Relaxed surfaces of Co2Ni13 (P-1)

Miller indices refer to the conventional cell with roughly a = 4.3 Å, b = 6.1 Å, c = 6.6 Å, alpha = 107.9°, beta = 96.2°, gamma = 90.2°. A slab's termination, or an adsorbate's site, needn't be the most stable one. Unless it was free, the lattice is the bulk crystal's, which may come from another functional.

A (2-10) slab (10 Co and 65 Ni atoms, net moment 67.5 μB), relaxed in r2SCAN:
75
Lattice="6.5051 0 0 -2.3809 12.0844 0 0 0 22.0753" pbc="T T F"
Ni 0.002 0.01 7.033
Ni 1.827 1.629 7.047
Ni 6.019 2.413 7.034
Ni 3.69 3.223 7.04
Ni 1.375 4.034 7.032
Ni 5.549 4.832 7.033
Ni 3.219 5.644 7.047
Ni 0.897 6.441 7.046
Ni 5.074 7.249 7.046
Ni 0.425 8.852 7.037
Ni 2.296 10.458 7.042
Co 4.164 0.794 7.085
Ni 2.744 8.056 7.05
Ni -1.898 9.67 7.053
Co -0.041 11.282 7.082
Ni 2.777 0.546 9.033
Ni 0.44 1.347 9.025
Ni 4.623 2.16 9.02
Ni 2.303 2.968 9.031
Ni -0.028 3.773 9.018
Co 4.171 4.576 9.019
Ni 1.826 5.383 9.016
Co -0.528 6.179 9.017
Ni 3.68 6.995 9.032
Ni 1.345 7.795 9.034
Ni -0.973 8.603 9.035
Ni 3.208 9.413 9.034
Ni 0.876 10.213 9.024
Ni -1.45 11.024 9.032
Ni 2.722 11.818 9.025
Ni 1.365 0.291 11.041
Ni 5.541 1.089 11.03
Ni 3.221 1.903 11.044
Ni 0.899 2.707 11.032
Ni 5.077 3.512 11.035
Ni 2.746 4.319 11.042
Ni 0.43 5.115 11.033
Ni 4.605 5.922 11.041
Ni 2.277 6.727 11.043
Ni -0.044 7.531 11.032
Ni 4.14 8.345 11.046
Ni 1.812 9.143 11.034
Co -0.504 9.961 11.035
Ni 3.65 10.759 11.038
Co 1.3 11.557 11.04
Ni 6.474 0.021 13.041
Ni 4.149 0.83 13.04
Ni 1.832 1.639 13.042
Ni 6.002 2.439 13.043
Ni 0.874 6.466 13.044
Ni 0.399 8.888 13.042
Ni 4.579 9.7 13.05
Ni 2.246 10.494 13.043
Co 3.705 3.255 13.058
Ni 1.35 4.05 13.06
Co 5.511 4.858 13.056
Ni 3.205 5.661 13.057
Ni 5.058 7.274 13.055
Ni 2.737 8.087 13.051
Ni -0.08 11.305 13.051
Ni 2.751 0.582 15.038
Ni 0.433 1.378 15.025
Ni 4.608 2.185 15.029
Ni 2.279 2.993 15.03
Ni -0.043 3.79 15.029
Ni 4.132 4.602 15.043
Ni 1.802 5.4 15.043
Ni -0.513 6.21 15.035
Ni 3.663 7.021 15.042
Ni 1.35 7.805 15.028
Co -0.988 8.64 14.991
Ni 3.174 9.424 15.042
Co 0.837 10.236 14.994
Ni -1.501 11.06 15.033
Ni 2.694 11.849 15.022

A (2-10) slab with O added as an adsorbate (10 Co, 65 Ni and 1 O atoms, net moment 68.1 μB), relaxed in r2SCAN with the first 45 atoms held:
76
Lattice="6.5051 0 0 -2.3809 12.0844 0 0 0 22.0753" pbc="T T F"
Ni 0.002 0.01 5.783
Co 4.164 0.794 5.835
Ni 1.827 1.629 5.797
Ni 6.019 2.413 5.784
Ni 3.69 3.223 5.79
Ni 1.375 4.034 5.782
Ni 5.549 4.832 5.783
Ni 3.219 5.644 5.797
Ni 0.897 6.441 5.796
Ni 5.074 7.249 5.796
Ni 2.744 8.056 5.8
Ni 0.425 8.852 5.787
Ni -1.898 9.67 5.803
Ni 2.296 10.458 5.792
Co -0.041 11.282 5.832
Ni 2.777 0.546 7.783
Ni 0.44 1.347 7.775
Ni 4.623 2.16 7.77
Ni 2.303 2.968 7.781
Ni -0.028 3.773 7.768
Co 4.171 4.576 7.769
Ni 1.826 5.383 7.766
Co -0.528 6.179 7.767
Ni 3.68 6.995 7.782
Ni 1.345 7.795 7.784
Ni -0.973 8.603 7.785
Ni 3.208 9.413 7.784
Ni 0.876 10.213 7.774
Ni -1.45 11.024 7.782
Ni 2.722 11.818 7.775
Ni 1.365 0.291 9.791
Ni 5.541 1.089 9.78
Ni 3.221 1.903 9.794
Ni 0.899 2.707 9.782
Ni 5.077 3.512 9.785
Ni 2.746 4.319 9.792
Ni 0.43 5.115 9.783
Ni 4.605 5.922 9.791
Ni 2.277 6.727 9.793
Ni -0.044 7.531 9.782
Ni 4.14 8.345 9.796
Ni 1.812 9.143 9.784
Co -0.504 9.961 9.785
Ni 3.65 10.759 9.788
Co 1.3 11.557 9.79
Ni 6.488 0.014 11.799
Ni 4.154 0.829 11.779
Ni 1.832 1.64 11.785
Ni 6.002 2.438 11.784
Co 3.703 3.254 11.802
Ni 1.347 4.049 11.804
Co 5.508 4.854 11.801
Ni 3.201 5.659 11.8
Ni 0.868 6.466 11.79
Ni 5.061 7.28 11.81
Ni 2.738 8.088 11.792
Ni 0.396 8.898 11.812
Ni 4.587 9.703 11.805
Ni 2.243 10.498 11.791
Ni -0.084 11.301 11.807
Ni 2.778 0.634 13.766
Ni 0.436 1.393 13.763
Ni 4.616 2.197 13.773
Ni 2.28 3.002 13.779
Ni -0.042 3.786 13.774
Ni 4.125 4.595 13.79
Ni 1.794 5.389 13.789
Ni -0.523 6.187 13.772
Ni 3.649 6.995 13.778
Ni 1.352 7.771 13.763
Co -1.017 8.563 13.847
Ni 3.135 9.405 13.757
Co 0.896 10.276 13.847
Ni 2.704 11.865 13.751
Ni -1.52 11.096 13.863
O -0.539 9.953 14.948

A (2-10) slab with O added as an adsorbate (10 Co, 65 Ni and 1 O atoms, net moment 68.3 μB), relaxed in r2SCAN with the first 45 atoms held:
76
Lattice="6.5051 0 0 -2.3809 12.0844 0 0 0 22.0753" pbc="T T F"
Ni 0.002 0.01 5.783
Co 4.164 0.794 5.835
Ni 1.827 1.629 5.797
Ni 6.019 2.413 5.784
Ni 3.69 3.223 5.79
Ni 1.375 4.034 5.782
Ni 5.549 4.832 5.783
Ni 3.219 5.644 5.797
Ni 0.897 6.441 5.796
Ni 5.074 7.249 5.796
Ni 2.744 8.056 5.8
Ni 0.425 8.852 5.787
Ni -1.898 9.67 5.803
Ni 2.296 10.458 5.792
Co -0.041 11.282 5.832
Ni 2.777 0.546 7.783
Ni 0.44 1.347 7.775
Ni 4.623 2.16 7.77
Ni 2.303 2.968 7.781
Ni -0.028 3.773 7.768
Co 4.171 4.576 7.769
Ni 1.826 5.383 7.766
Co -0.528 6.179 7.767
Ni 3.68 6.995 7.782
Ni 1.345 7.795 7.784
Ni -0.973 8.603 7.785
Ni 3.208 9.413 7.784
Ni 0.876 10.213 7.774
Ni -1.45 11.024 7.782
Ni 2.722 11.818 7.775
Ni 1.365 0.291 9.791
Ni 5.541 1.089 9.78
Ni 3.221 1.903 9.794
Ni 0.899 2.707 9.782
Ni 5.077 3.512 9.785
Ni 2.746 4.319 9.792
Ni 0.43 5.115 9.783
Ni 4.605 5.922 9.791
Ni 2.277 6.727 9.793
Ni -0.044 7.531 9.782
Ni 4.14 8.345 9.796
Ni 1.812 9.143 9.784
Co -0.504 9.961 9.785
Ni 3.65 10.759 9.788
Co 1.3 11.557 9.79
Ni 6.477 0.021 11.783
Ni 4.148 0.828 11.784
Ni 1.831 1.64 11.785
Ni 6 2.438 11.785
Co 3.701 3.254 11.802
Ni 1.345 4.051 11.806
Co 5.508 4.854 11.799
Ni 3.202 5.659 11.797
Ni 0.877 6.475 11.8
Ni 5.062 7.282 11.813
Ni 2.733 8.086 11.806
Ni 0.404 8.889 11.792
Ni -1.91 9.692 11.801
Ni 2.242 10.493 11.795
Ni -0.069 11.297 11.806
Ni 2.759 0.604 13.777
Ni 0.438 1.391 13.77
Ni 4.611 2.192 13.778
Ni 2.278 2.997 13.775
Ni -0.045 3.781 13.776
Ni 4.126 4.589 13.789
Ni 1.799 5.387 13.782
Ni -0.537 6.158 13.763
Ni 3.642 6.998 13.776
Co -1.054 8.605 13.834
Ni 3.205 9.439 13.766
Co 0.866 10.311 13.83
Ni -1.516 11.098 13.764
Ni 2.705 11.876 13.767
Ni 1.357 7.775 13.863
O 0.377 8.93 14.945

A (2-10) slab with O added as an adsorbate (10 Co, 65 Ni and 1 O atoms, net moment 67.9 μB), relaxed in r2SCAN with the first 45 atoms held:
76
Lattice="6.5051 0 0 -2.3809 12.0844 0 0 0 22.0753" pbc="T T F"
Ni 0.002 0.01 5.783
Co 4.164 0.794 5.835
Ni 1.827 1.629 5.797
Ni 6.019 2.413 5.784
Ni 3.69 3.223 5.79
Ni 1.375 4.034 5.782
Ni 5.549 4.832 5.783
Ni 3.219 5.644 5.797
Ni 0.897 6.441 5.796
Ni 5.074 7.249 5.796
Ni 2.744 8.056 5.8
Ni 0.425 8.852 5.787
Ni -1.898 9.67 5.803
Ni 2.296 10.458 5.792
Co -0.041 11.282 5.832
Ni 2.777 0.546 7.783
Ni 0.44 1.347 7.775
Ni 4.623 2.16 7.77
Ni 2.303 2.968 7.781
Ni -0.028 3.773 7.768
Co 4.171 4.576 7.769
Ni 1.826 5.383 7.766
Co -0.528 6.179 7.767
Ni 3.68 6.995 7.782
Ni 1.345 7.795 7.784
Ni -0.973 8.603 7.785
Ni 3.208 9.413 7.784
Ni 0.876 10.213 7.774
Ni -1.45 11.024 7.782
Ni 2.722 11.818 7.775
Ni 1.365 0.291 9.791
Ni 5.541 1.089 9.78
Ni 3.221 1.903 9.794
Ni 0.899 2.707 9.782
Ni 5.077 3.512 9.785
Ni 2.746 4.319 9.792
Ni 0.43 5.115 9.783
Ni 4.605 5.922 9.791
Ni 2.277 6.727 9.793
Ni -0.044 7.531 9.782
Ni 4.14 8.345 9.796
Ni 1.812 9.143 9.784
Co -0.504 9.961 9.785
Ni 3.65 10.759 9.788
Co 1.3 11.557 9.79
Ni 6.461 0.024 11.801
Ni 4.148 0.83 11.796
Ni 1.841 1.631 11.798
Ni 6.003 2.44 11.783
Co 3.7 3.255 11.801
Ni 1.349 4.048 11.802
Co 5.508 4.856 11.801
Ni 3.202 5.659 11.803
Ni 0.872 6.463 11.79
Ni 5.058 7.272 11.8
Ni 2.735 8.084 11.792
Ni 0.406 8.892 11.794
Ni 4.585 9.703 11.794
Ni 2.244 10.498 11.805
Ni -0.074 11.309 11.804
Co -0.989 8.621 13.742
Ni 0.428 1.395 13.758
Ni 4.629 2.243 13.766
Ni 2.278 3.008 13.766
Ni -0.038 3.804 13.774
Ni 4.132 4.614 13.791
Ni 1.802 5.399 13.789
Ni -0.514 6.204 13.78
Ni 3.658 7.008 13.785
Ni 1.345 7.788 13.764
Ni 3.189 9.378 13.774
Co 0.782 10.2 13.834
Ni -1.538 11.04 13.76
Ni 2.729 11.865 13.848
Ni 2.723 0.628 13.863
O 1.281 11.555 14.949
